Relaxed crystal structures

BaZn2(AsO4)2 (P21/c), relaxed in r2SCAN+rVV10:
{"group": "P2_1/c", "cell": {"a": 9.427, "b": 9.452, "c": 7.59, "beta": 89.38}, "sites": [["Ba", "4e", 0.2533, 0.1076, 0.2567], ["Zn", "4e", 0.0949, 0.7358, -0.0153], ["Zn", "4e", 0.4098, 0.0445, 0.8074], ["As", "4e", 0.0818, 0.0475, 0.7712], ["As", "4e", 0.4296, 0.7133, 0.0153], ["O", "4e", -0.0803, 0.1299, 0.2542], ["O", "4e", 0.0847, 0.1353, 0.5755], ["O", "4e", 0.0717, 0.592, 0.6261], ["O", "4e", 0.2234, 0.1096, 0.8859], ["O", "4e", 0.2792, 0.6523, -0.0756], ["O", "4e", 0.4156, 0.1684, 0.5875], ["O", "4e", 0.4226, 0.6104, 0.5615], ["O", "4e", 0.547, 0.1359, 0.2861]]}

TlZnAsO4 (P21), relaxed in r2SCAN+rVV10:
{"group": "P2_1", "cell": {"a": 8.898, "b": 5.607, "c": 8.785, "beta": 91.41}, "sites": [["Tl", "2a", 0.0025, 0, 0.3303], ["Tl", "2a", 0.4982, 0.9787, 0.1861], ["Zn", "2a", 0.1701, 0.9557, 0.9272], ["Zn", "2a", 0.322, 0.4925, 0.4004], ["As", "2a", 0.1897, 0.4612, 0.0642], ["As", "2a", 0.3145, 0.9912, 0.602], ["O", "2a", 0.021, 0.4993, 0.9725], ["O", "2a", 0.1672, 0.3968, 0.2501], ["O", "2a", 0.178, 0.8817, 0.7135], ["O", "2a", 0.2787, 0.2841, 0.5697], ["O", "2a", 0.2859, 0.2419, 0.9771], ["O", "2a", 0.2866, 0.7178, 0.044], ["O", "2a", 0.3069, 0.8362, 0.4367], ["O", "2a", 0.483, 0.9621, 0.6932]]}

Zn4O(AsO4)2 (P21/c), relaxed in r2SCAN+rVV10:
{"group": "P2_1/c", "cell": {"a": 9.772, "b": 8.114, "c": 10.386, "beta": 120.97}, "sites": [["Zn", "4e", 0.0145, 0.1938, 0.0049], ["Zn", "4e", 0.2968, 0.7427, 0.9592], ["Zn", "4e", 0.3457, 0.1811, 0.5238], ["Zn", "4e", 0.3973, 0.0239, 0.8439], ["As", "4e", 0.0007, 0.5176, 0.2147], ["As", "4e", 0.3444, 0.5004, 0.7364], ["O", "4e", 0.0225, 0.0003, 0.136], ["O", "4e", 0.0582, 0.6557, 0.8899], ["O", "4e", 0.1053, 0.1751, 0.4018], ["O", "4e", 0.1928, 0.5732, 0.2827], ["O", "4e", 0.2623, 0.6591, 0.6155], ["O", "4e", 0.2785, 0.1871, 0.159], ["O", "4e", 0.325, 0.5231, 0.8877], ["O", "4e", 0.4525, 0.0083, 0.6908], ["O", "4e", 0.4945, 0.1742, 0.01]]}
